Relaxed structures from a DFT study of a Si vacancy near the interface of pseudomorphic Si0.5Ge0.5 on Si(001)

They can include metastable forms and reference structures, such as a clean host or a free molecule. Learned potentials proposed many of the starting structures, and made any amorphous part.

A periodic cell (Ge60Si179, charge +2), relaxed in r2SCAN:
239
Lattice="12.174 0 0 0 12.174 0 0 0 33.1968" pbc="T T T"
Ge 7.906 0.592 0.696
Si 11.587 1.815 0.679
Si 3.042 3.021 0.736
Si 6.67 4.262 0.678
Ge 10.339 5.469 0.668
Ge 1.828 6.669 0.714
Si 5.457 7.96 0.691
Ge 9.111 9.158 0.705
Ge 0.622 10.31 0.698
Si 4.264 11.568 0.728
Ge 0.018 0.018 2.117
Si 3.65 1.203 2.114
Ge 7.246 2.451 2.116
Ge 10.992 3.632 2.102
Si 2.41 4.821 2.113
Ge 6.066 6.109 2.059
Ge 9.779 7.316 2.136
Si 1.219 8.497 2.121
Si 4.883 9.758 2.101
Si 8.474 10.959 2.134
Si 1.862 0.605 3.513
Si 5.44 1.788 3.521
Ge 9.13 3.036 3.522
Si 0.625 4.26 3.521
Ge 4.225 5.477 3.509
Ge 7.896 6.723 3.53
Si 11.636 7.878 3.521
Ge 3.046 9.141 3.509
Si 6.675 10.357 3.513
Ge 10.316 11.55 3.511
Ge 1.222 2.426 4.929
Ge 4.858 3.619 4.946
Si 0.029 6.07 4.896
Si 3.633 7.307 4.913
Si 7.274 8.558 4.905
Ge 10.985 9.694 4.918
Si 2.448 10.991 4.909
Si 6.07 12.166 4.905
Ge 9.724 1.209 4.997
Ge 8.497 4.871 4.969
Si 7.845 0.612 6.322
Ge 10.403 5.479 6.346
Ge 1.846 6.659 6.343
Ge 5.466 7.905 6.298
Ge 9.116 9.072 6.329
Si 4.251 11.582 6.273
Si 11.588 1.808 6.365
Si 3.025 3.056 6.357
Si 6.686 4.217 6.352
Ge 0.636 10.406 6.351
Ge 3.62 1.204 7.72
Si 7.263 2.412 7.715
Si 11.024 3.63 7.706
Ge 4.833 9.777 7.715
Ge 8.54 10.981 7.72
Si 12.171 0.038 7.795
Si 2.472 4.838 7.768
Ge 6.075 6.051 7.752
Si 9.714 7.264 7.777
Ge 1.192 8.52 7.77
Ge 9.16 3.03 9.034
Si 5.449 1.842 9.096
Si 7.905 6.682 9.135
Ge 6.703 10.355 9.148
Si 10.36 11.553 9.138
Si 1.809 0.617 9.175
Ge 0.636 4.237 9.177
Si 4.273 5.423 9.169
Ge 11.51 7.903 9.213
Ge 3.037 9.145 9.209
Ge 6.106 0.078 10.548
Ge 9.708 1.212 10.534
Si 4.863 3.592 10.533
Ge 8.492 4.829 10.511
Si 1.261 2.414 10.596
Si 0.012 6.065 10.585
Ge 3.657 7.234 10.592
Ge 7.308 8.491 10.578
Si 10.897 9.78 10.566
Si 2.411 11.004 10.559
Ge 0.584 10.383 11.944
Si 7.808 0.974 11.968
Ge 11.563 1.839 11.974
Si 3.084 3.016 11.966
Ge 6.81 3.79 11.965
Ge 10.314 5.512 11.952
Si 1.811 6.617 11.977
Si 5.527 7.755 11.97
Si 9.076 9.316 11.965
Ge 4.261 11.577 11.96
Ge 9.635 7.41 13.348
Ge 1.209 8.485 13.33
Ge 4.929 9.655 13.329
Si 8.501 11.224 13.316
Si 0.034 0.03 13.38
Si 3.866 1.296 13.373
Ge 10.717 3.615 13.432
Si 2.37 4.798 13.36
Ge 6.1 5.832 13.363
Ge 1.943 0.654 14.723
Si 0.513 4.234 14.738
Ge 6.756 10.419 14.747
Si 10.364 11.618 14.733
Ge 5.835 1.955 14.774
Si 8.742 2.961 14.792
Si 4.193 5.399 14.771
Si 7.875 6.638 14.764
Ge 11.519 7.955 14.78
Ge 3.074 9.071 14.772
Ge 7.303 8.499 16.15
Si 10.921 9.807 16.145
Si 6.108 0.03 16.189
Ge 9.684 1.239 16.16
Ge 1.208 2.466 16.166
Si 4.88 3.662 16.181
Si 8.469 4.851 16.165
Ge 12.149 6.063 16.162
Si 3.657 7.233 16.158
Ge 2.455 10.957 16.172
Si 10.306 5.441 17.541
Si 1.838 6.686 17.54
Si 5.447 7.905 17.537
Si 9.148 9.135 17.539
Si 0.573 10.363 17.528
Si 7.895 0.577 17.595
Si 11.545 1.841 17.557
Si 3.067 3.048 17.553
Si 6.666 4.301 17.567
Si 4.287 11.591 17.554
Si 12.151 0.004 18.902
Si 3.645 1.224 18.916
Si 7.285 2.446 18.904
Si 10.935 3.651 18.921
Si 2.436 4.873 18.912
Si 6.071 6.114 18.932
Si 9.731 7.296 18.891
Si 1.201 8.527 18.879
Si 4.863 9.742 18.898
Si 8.513 10.93 18.931
Si 1.81 0.613 20.266
Si 5.47 1.836 20.278
Si 9.11 3.041 20.278
Si 0.603 4.262 20.268
Si 4.25 5.489 20.285
Si 7.911 6.709 20.273
Si 11.563 7.902 20.255
Si 3.026 9.142 20.252
Si 6.683 10.333 20.28
Si 10.34 11.56 20.279
Si 6.074 0 21.628
Si 9.722 1.215 21.635
Si 1.202 2.437 21.629
Si 4.857 3.66 21.64
Si 8.51 4.876 21.632
Si 12.166 6.088 21.63
Si 3.632 7.32 21.629
Si 7.295 8.521 21.646
Si 10.95 9.729 21.626
Si 2.418 10.96 21.625
Si 7.9 0.605 22.995
Si 11.552 1.827 22.992
Si 3.03 3.046 22.993
Si 6.688 4.266 22.996
Si 10.34 5.48 22.991
Si 1.815 6.702 22.994
Si 5.464 7.913 22.995
Si 9.127 9.13 22.997
Si 0.598 10.345 22.991
Si 4.248 11.567 22.988
Si 12.159 0.001 24.351
Si 3.638 1.22 24.351
Si 7.294 2.436 24.353
Si 10.945 3.655 24.354
Si 2.422 4.874 24.353
Si 6.072 6.09 24.358
Si 9.73 7.304 24.358
Si 1.203 8.525 24.358
Si 4.856 9.743 24.352
Si 8.512 10.957 24.356
Si 1.815 0.611 25.711
Si 5.468 1.826 25.71
Si 9.122 3.042 25.715
Si 0.598 4.266 25.715
Si 4.25 5.476 25.716
Si 7.904 6.695 25.716
Si 11.554 7.915 25.72
Si 3.034 9.132 25.713
Si 6.685 10.345 25.713
Si 10.338 11.566 25.718
Si 6.076 0.001 27.071
Si 9.729 1.22 27.08
Si 1.208 2.441 27.073
Si 4.86 3.65 27.075
Si 8.511 4.867 27.077
Si 12.162 6.091 27.081
Si 3.638 7.305 27.073
Si 7.292 8.521 27.076
Si 10.943 9.743 27.081
Si 2.424 10.961 27.071
Si 7.901 0.608 28.435
Si 11.562 1.827 28.436
Si 3.037 3.044 28.434
Si 6.688 4.254 28.438
Si 10.338 5.476 28.439
Si 1.818 6.698 28.438
Si 5.466 7.906 28.43
Si 9.117 9.132 28.439
Si 0.603 10.353 28.433
Si 4.252 11.565 28.431
Si 0.004 0.006 29.798
Si 3.643 1.219 29.795
Si 7.291 2.429 29.803
Si 10.951 3.652 29.8
Si 2.431 4.873 29.796
Si 6.071 6.082 29.794
Si 9.72 7.303 29.796
Si 1.209 8.532 29.795
Si 4.859 9.736 29.784
Si 8.509 10.962 29.8
Si 11.554 7.916 31.143
Si 10.349 11.572 31.147
Si 1.833 0.604 31.168
Si 5.462 1.825 31.166
Si 9.126 3.034 31.156
Si 0.615 4.25 31.155
Si 4.255 5.476 31.167
Si 7.891 6.694 31.156
Si 3.042 9.132 31.153
Si 6.678 10.347 31.15
Si 9.76 1.222 32.521
Si 1.232 2.434 32.534
Si 4.84 3.647 32.538
Si 8.477 4.855 32.504
Si 12.173 6.09 32.484
Si 3.661 7.317 32.517
Si 7.27 8.522 32.513
Si 10.947 9.747 32.497
Si 2.467 10.958 32.527
Si 6.051 12.163 32.516

A periodic cell (Ge60Si179, charge -2, net moment 2 μB), relaxed in r2SCAN:
239
Lattice="12.174 0 0 0 12.174 0 0 0 33.1968" pbc="T T T"
Ge 7.909 0.598 0.707
Si 11.589 1.821 0.691
Si 3.044 3.025 0.744
Si 6.674 4.267 0.687
Ge 10.344 5.473 0.684
Ge 1.833 6.672 0.73
Si 5.465 7.965 0.702
Ge 9.117 9.164 0.716
Ge 0.626 10.314 0.714
Si 4.268 11.574 0.739
Ge 0.025 0.025 2.127
Si 3.654 1.21 2.125
Ge 7.251 2.455 2.126
Ge 10.996 3.63 2.117
Si 2.414 4.819 2.127
Ge 6.074 6.11 2.068
Ge 9.784 7.319 2.146
Si 1.227 8.5 2.137
Si 4.893 9.764 2.109
Si 8.482 10.964 2.141
Si 1.865 0.618 3.529
Si 5.444 1.794 3.534
Ge 9.127 3.045 3.541
Si 0.627 4.262 3.537
Ge 4.229 5.478 3.516
Ge 7.897 6.73 3.544
Si 11.635 7.883 3.533
Ge 3.056 9.152 3.521
Si 6.683 10.365 3.523
Ge 10.319 11.56 3.525
Si 6.081 -0.001 4.916
Si 0.024 6.07 4.905
Si 3.645 7.311 4.916
Si 7.283 8.566 4.91
Ge 10.996 9.705 4.922
Si 2.469 11.006 4.918
Ge 9.724 1.214 5.009
Ge 1.224 2.431 4.959
Ge 4.863 3.622 4.96
Ge 8.498 4.877 4.984
Si 7.848 0.62 6.346
Ge 1.844 6.667 6.329
Ge 5.468 7.912 6.305
Ge 9.12 9.095 6.332
Ge 0.652 10.419 6.349
Si 4.267 11.597 6.295
Si 11.577 1.819 6.392
Si 3.038 3.059 6.382
Si 6.685 4.225 6.372
Ge 10.397 5.481 6.366
Si 7.267 2.421 7.736
Si 10.991 3.627 7.745
Ge 4.852 9.783 7.725
Ge 8.548 10.987 7.737
Si 0.012 0.036 7.796
Ge 3.656 1.216 7.761
Si 2.465 4.855 7.763
Ge 6.08 6.062 7.765
Si 9.722 7.289 7.769
Ge 1.204 8.527 7.761
Ge 9.13 3.021 9.103
Si 7.921 6.707 9.128
Si 10.384 11.544 9.147
Si 1.818 0.627 9.181
Si 5.483 1.87 9.161
Ge 0.635 4.24 9.173
Si 4.248 5.446 9.169
Ge 11.526 7.9 9.203
Ge 3.036 9.156 9.21
Ge 6.701 10.38 9.175
Ge 8.518 4.898 10.523
Ge 6.13 0.084 10.601
Ge 9.761 1.173 10.557
Si 1.257 2.417 10.596
Si 4.846 3.647 10.556
Si 0.018 6.066 10.583
Ge 3.662 7.258 10.609
Ge 7.32 8.505 10.583
Si 10.916 9.755 10.573
Si 2.405 11.011 10.564
Si 7.956 0.674 12.034
Ge 11.577 1.884 12.006
Si 3.055 3.053 11.971
Ge 6.707 4.17 11.972
Ge 10.383 5.424 11.981
Si 1.806 6.629 11.983
Si 5.504 7.868 11.991
Si 9.128 9.188 11.99
Ge 0.577 10.391 11.963
Ge 4.232 11.619 11.969
Ge 1.199 8.488 13.347
Ge 4.904 9.727 13.347
Si 12.145 0.031 13.391
Si 3.723 1.29 13.377
Si 7.656 2.53 13.448
Si 2.346 4.817 13.387
Ge 6.065 6.034 13.413
Ge 9.676 7.303 13.358
Si 8.586 11.019 13.365
Ge 10.53 3.523 13.537
Ge 1.85 0.654 14.732
Ge 5.652 1.874 14.731
Si 0.447 4.223 14.698
Si 4.184 5.419 14.779
Si 7.947 6.51 14.815
Ge 11.506 7.974 14.806
Ge 3.061 9.079 14.785
Ge 6.766 10.364 14.771
Si 10.321 11.726 14.799
Ge 9.594 1.586 16.043
Si 8.6 4.606 16.109
Si 6.127 0.018 16.186
Ge 1.17 2.49 16.179
Si 4.892 3.652 16.162
Ge 12.147 6.053 16.167
Si 3.651 7.236 16.177
Ge 7.346 8.424 16.155
Si 10.916 9.866 16.155
Ge 2.443 10.968 16.182
Si 7.947 0.626 17.537
Si 11.488 1.825 17.537
Si 3.069 3.054 17.529
Si 6.732 4.261 17.509
Si 10.285 5.431 17.536
Si 1.827 6.684 17.548
Si 5.467 7.877 17.538
Si 9.156 9.143 17.548
Si 0.571 10.369 17.547
Si 4.304 11.58 17.542
Si 12.155 0.025 18.903
Si 3.655 1.224 18.901
Si 7.285 2.429 18.9
Si 10.956 3.648 18.92
Si 2.448 4.864 18.911
Si 6.099 6.065 18.899
Si 9.751 7.294 18.888
Si 1.204 8.525 18.888
Si 4.877 9.729 18.888
Si 8.512 10.965 18.899
Si 3.038 9.136 20.247
Si 1.821 0.611 20.256
Si 5.472 1.832 20.274
Si 9.117 3.042 20.264
Si 0.612 4.259 20.268
Si 4.271 5.477 20.271
Si 7.919 6.701 20.256
Si 11.566 7.903 20.263
Si 6.697 10.337 20.263
Si 10.34 11.564 20.266
Si 9.729 1.217 21.627
Si 1.219 2.433 21.628
Si 4.866 3.653 21.639
Si 8.521 4.872 21.624
Si 0.008 6.085 21.631
Si 3.651 7.31 21.619
Si 7.304 8.517 21.629
Si 10.955 9.736 21.622
Si 2.434 10.959 21.619
Si 6.081 12.168 21.622
Si 7.907 0.603 22.988
Si 11.561 1.825 22.985
Si 3.039 3.044 22.995
Si 6.697 4.264 22.992
Si 10.349 5.478 22.986
Si 1.83 6.701 22.991
Si 5.476 7.912 22.988
Si 9.131 9.127 22.989
Si 0.607 10.348 22.983
Si 4.258 11.562 22.987
Si 12.172 0 24.349
Si 3.651 1.216 24.35
Si 7.304 2.433 24.35
Si 10.956 3.652 24.35
Si 2.433 4.872 24.354
Si 6.083 6.087 24.354
Si 9.74 7.302 24.352
Si 1.216 8.526 24.351
Si 4.869 9.738 24.35
Si 8.52 10.953 24.351
Si 1.824 0.612 25.712
Si 5.478 1.825 25.711
Si 9.131 3.04 25.713
Si 0.606 4.266 25.714
Si 4.259 5.476 25.717
Si 7.913 6.694 25.714
Si 11.564 7.915 25.716
Si 3.042 9.132 25.712
Si 6.694 10.344 25.713
Si 10.346 11.565 25.713
Si 9.74 1.216 27.079
Si 1.218 2.44 27.075
Si 4.871 3.649 27.077
Si 8.521 4.865 27.077
Si 12.172 6.09 27.08
Si 3.648 7.304 27.073
Si 7.303 8.519 27.077
Si 10.954 9.741 27.08
Si 2.435 10.96 27.072
Si 6.086 12.172 27.073
Si 7.909 0.608 28.438
Si 11.569 1.828 28.439
Si 3.045 3.046 28.439
Si 6.696 4.255 28.442
Si 10.346 5.477 28.441
Si 1.825 6.7 28.442
Si 5.475 7.907 28.433
Si 9.126 9.132 28.442
Si 0.611 10.353 28.435
Si 4.259 11.566 28.435
Si 0.012 0.004 29.802
Si 3.651 1.218 29.8
Si 7.3 2.428 29.808
Si 10.96 3.651 29.804
Si 2.44 4.874 29.802
Si 6.08 6.082 29.8
Si 9.73 7.303 29.803
Si 1.218 8.532 29.8
Si 4.868 9.735 29.789
Si 8.519 10.961 29.805
Si 1.837 0.607 31.176
Si 5.466 1.828 31.172
Si 9.132 3.037 31.163
Si 0.62 4.255 31.163
Si 4.261 5.48 31.176
Si 7.899 6.695 31.165
Si 11.561 7.919 31.152
Si 3.049 9.134 31.163
Si 6.684 10.349 31.157
Si 10.356 11.574 31.155
Si 9.767 1.222 32.528
Si 1.237 2.436 32.541
Si 4.848 3.648 32.546
Si 8.487 4.855 32.514
Si 0.006 6.091 32.496
Si 3.669 7.319 32.53
Si 7.279 8.524 32.521
Si 10.956 9.747 32.506
Si 2.472 10.958 32.537
Si 6.058 12.165 32.523

A periodic cell (Ge60Si179, charge -1, net moment 1 μB), relaxed in r2SCAN:
239
Lattice="12.174 0 0 0 12.174 0 0 0 33.1968" pbc="T T T"
Ge 7.901 0.599 0.699
Si 11.58 1.822 0.682
Si 3.035 3.025 0.737
Si 6.664 4.268 0.68
Ge 10.335 5.475 0.673
Ge 1.823 6.673 0.719
Si 5.456 7.965 0.693
Ge 9.107 9.165 0.707
Ge 0.617 10.315 0.703
Si 4.259 11.574 0.729
Ge 0.017 0.024 2.116
Si 3.645 1.209 2.116
Ge 7.243 2.457 2.117
Ge 10.987 3.633 2.106
Si 2.406 4.822 2.117
Ge 6.064 6.112 2.062
Ge 9.776 7.321 2.135
Si 1.219 8.501 2.124
Si 4.885 9.764 2.1
Si 8.474 10.965 2.132
Si 1.856 0.615 3.518
Si 5.435 1.796 3.523
Ge 9.12 3.047 3.53
Si 0.618 4.266 3.524
Ge 4.219 5.481 3.509
Ge 7.891 6.732 3.532
Si 11.628 7.887 3.519
Ge 3.047 9.151 3.508
Si 6.674 10.367 3.513
Ge 10.312 11.56 3.515
Si 6.07 0.001 4.905
Ge 1.218 2.432 4.939
Ge 4.855 3.624 4.948
Si 0.02 6.077 4.891
Si 3.636 7.315 4.908
Si 7.278 8.568 4.898
Ge 10.988 9.704 4.913
Si 2.457 11.001 4.907
Ge 9.718 1.215 4.996
Ge 8.494 4.879 4.972
Si 7.841 0.621 6.329
Ge 1.835 6.673 6.324
Ge 5.464 7.919 6.291
Ge 9.115 9.088 6.323
Ge 0.641 10.416 6.344
Si 4.253 11.598 6.28
Si 11.576 1.819 6.373
Si 3.025 3.062 6.365
Si 6.68 4.226 6.356
Ge 10.396 5.486 6.351
Ge 3.643 1.219 7.739
Si 7.261 2.421 7.717
Si 11 3.631 7.72
Ge 6.074 6.068 7.744
Ge 4.85 9.791 7.712
Ge 8.542 10.986 7.718
Si 0.004 0.042 7.786
Si 2.461 4.858 7.751
Si 9.711 7.281 7.765
Ge 1.197 8.529 7.765
Si 5.466 1.873 9.132
Ge 9.14 3.034 9.063
Si 4.248 5.445 9.145
Si 7.909 6.692 9.123
Si 10.372 11.553 9.128
Si 1.812 0.63 9.172
Ge 0.632 4.24 9.168
Ge 11.51 7.903 9.203
Ge 3.039 9.165 9.201
Ge 6.701 10.388 9.163
Ge 9.706 1.181 10.531
Si 4.88 3.663 10.528
Ge 8.427 4.844 10.516
Ge 6.166 0.114 10.584
Si 1.269 2.423 10.598
Si 12.173 6.059 10.582
Ge 3.656 7.254 10.583
Ge 7.307 8.502 10.564
Si 10.907 9.774 10.56
Si 2.428 11.026 10.557
Ge 10.292 5.476 11.933
Ge 0.593 10.389 11.936
Ge 11.565 1.828 11.96
Si 3.099 3.048 11.95
Ge 6.772 3.829 12.028
Si 1.802 6.624 11.963
Si 5.51 7.806 11.972
Si 9.093 9.26 11.963
Ge 4.278 11.625 11.956
Si 7.89 0.932 12.054
Ge 6.068 5.896 13.335
Ge 9.64 7.362 13.34
Ge 1.209 8.487 13.325
Ge 4.924 9.701 13.319
Si 8.541 11.147 13.297
Si 0.044 0.029 13.379
Si 3.895 1.338 13.37
Ge 10.68 3.581 13.419
Si 2.359 4.808 13.355
Ge 1.962 0.67 14.706
Si 8.655 2.885 14.738
Si 0.485 4.223 14.717
Ge 6.764 10.419 14.742
Si 10.373 11.595 14.731
Ge 5.888 1.994 14.777
Si 4.184 5.418 14.765
Si 7.854 6.627 14.756
Ge 11.511 7.945 14.771
Ge 3.074 9.081 14.764
Ge 9.672 1.226 16.143
Si 8.448 4.808 16.123
Ge 7.303 8.494 16.143
Si 10.929 9.796 16.149
Si 6.11 0.042 16.179
Ge 1.2 2.466 16.157
Si 4.867 3.667 16.176
Ge 12.141 6.052 16.153
Si 3.646 7.238 16.156
Ge 2.456 10.966 16.165
Si 11.53 1.832 17.538
Si 3.057 3.056 17.545
Si 10.278 5.424 17.511
Si 1.824 6.685 17.535
Si 5.443 7.901 17.532
Si 9.142 9.13 17.536
Si 0.576 10.362 17.525
Si 4.294 11.59 17.544
Si 7.893 0.563 17.593
Si 6.656 4.301 17.559
Si 12.147 0.004 18.895
Si 3.643 1.224 18.904
Si 7.281 2.44 18.893
Si 10.929 3.645 18.905
Si 2.43 4.872 18.909
Si 6.069 6.109 18.928
Si 9.726 7.282 18.875
Si 1.198 8.524 18.878
Si 4.859 9.739 18.891
Si 8.512 10.923 18.933
Si 11.552 7.896 20.244
Si 3.024 9.137 20.247
Si 1.807 0.61 20.254
Si 5.465 1.834 20.269
Si 9.105 3.038 20.266
Si 0.592 4.261 20.257
Si 4.245 5.486 20.28
Si 7.907 6.707 20.267
Si 6.677 10.327 20.276
Si 10.337 11.557 20.274
Si 9.721 1.213 21.628
Si 1.2 2.434 21.619
Si 4.856 3.655 21.634
Si 8.508 4.871 21.624
Si 12.162 6.085 21.622
Si 3.632 7.316 21.625
Si 7.293 8.516 21.643
Si 10.947 9.723 21.619
Si 2.417 10.957 21.618
Si 6.072 12.171 21.621
Si 7.896 0.603 22.988
Si 11.549 1.826 22.985
Si 3.025 3.043 22.985
Si 6.684 4.263 22.99
Si 10.336 5.478 22.985
Si 1.81 6.699 22.987
Si 5.461 7.91 22.992
Si 9.123 9.129 22.992
Si 0.595 10.341 22.983
Si 4.244 11.565 22.981
Si 3.637 1.217 24.344
Si 7.293 2.433 24.347
Si 10.944 3.652 24.348
Si 2.42 4.87 24.347
Si 4.856 9.741 24.346
Si 12.158 12.171 24.344
Si 6.071 6.085 24.354
Si 9.728 7.301 24.352
Si 1.203 8.522 24.351
Si 8.511 10.955 24.352
Si 1.811 0.61 25.705
Si 5.465 1.825 25.705
Si 9.119 3.041 25.71
Si 0.595 4.265 25.71
Si 4.246 5.474 25.711
Si 7.901 6.693 25.712
Si 11.552 7.914 25.715
Si 3.031 9.131 25.708
Si 6.682 10.345 25.709
Si 10.335 11.566 25.712
Si 6.074 -0.001 27.068
Si 9.729 1.218 27.076
Si 1.206 2.438 27.069
Si 4.859 3.648 27.072
Si 8.51 4.865 27.074
Si 12.162 6.089 27.077
Si 3.638 7.303 27.068
Si 7.291 8.52 27.072
Si 10.943 9.741 27.076
Si 2.423 10.959 27.066
Si 7.897 0.608 28.432
Si 11.558 1.828 28.434
Si 3.034 3.045 28.433
Si 6.684 4.255 28.436
Si 10.335 5.477 28.436
Si 1.815 6.7 28.437
Si 5.464 7.906 28.428
Si 9.114 9.133 28.437
Si 0.601 10.353 28.43
Si 4.248 11.566 28.429
Si 0.002 0.005 29.796
Si 3.641 1.218 29.794
Si 7.289 2.428 29.802
Si 10.95 3.651 29.799
Si 2.43 4.873 29.796
Si 6.07 6.081 29.794
Si 9.72 7.303 29.796
Si 1.208 8.532 29.794
Si 4.858 9.735 29.782
Si 8.508 10.962 29.798
Si 11.551 7.919 31.145
Si 10.345 11.575 31.148
Si 1.827 0.607 31.169
Si 5.456 1.828 31.165
Si 9.121 3.038 31.157
Si 0.61 4.255 31.155
Si 4.251 5.479 31.169
Si 7.889 6.696 31.157
Si 3.04 9.134 31.155
Si 6.674 10.349 31.15
Si 9.758 1.223 32.52
Si 1.228 2.436 32.533
Si 4.838 3.648 32.539
Si 8.476 4.856 32.507
Si 12.171 6.092 32.487
Si 3.66 7.319 32.522
Si 7.27 8.524 32.513
Si 10.946 9.748 32.498
Si 2.464 10.959 32.528
Si 6.049 12.165 32.516
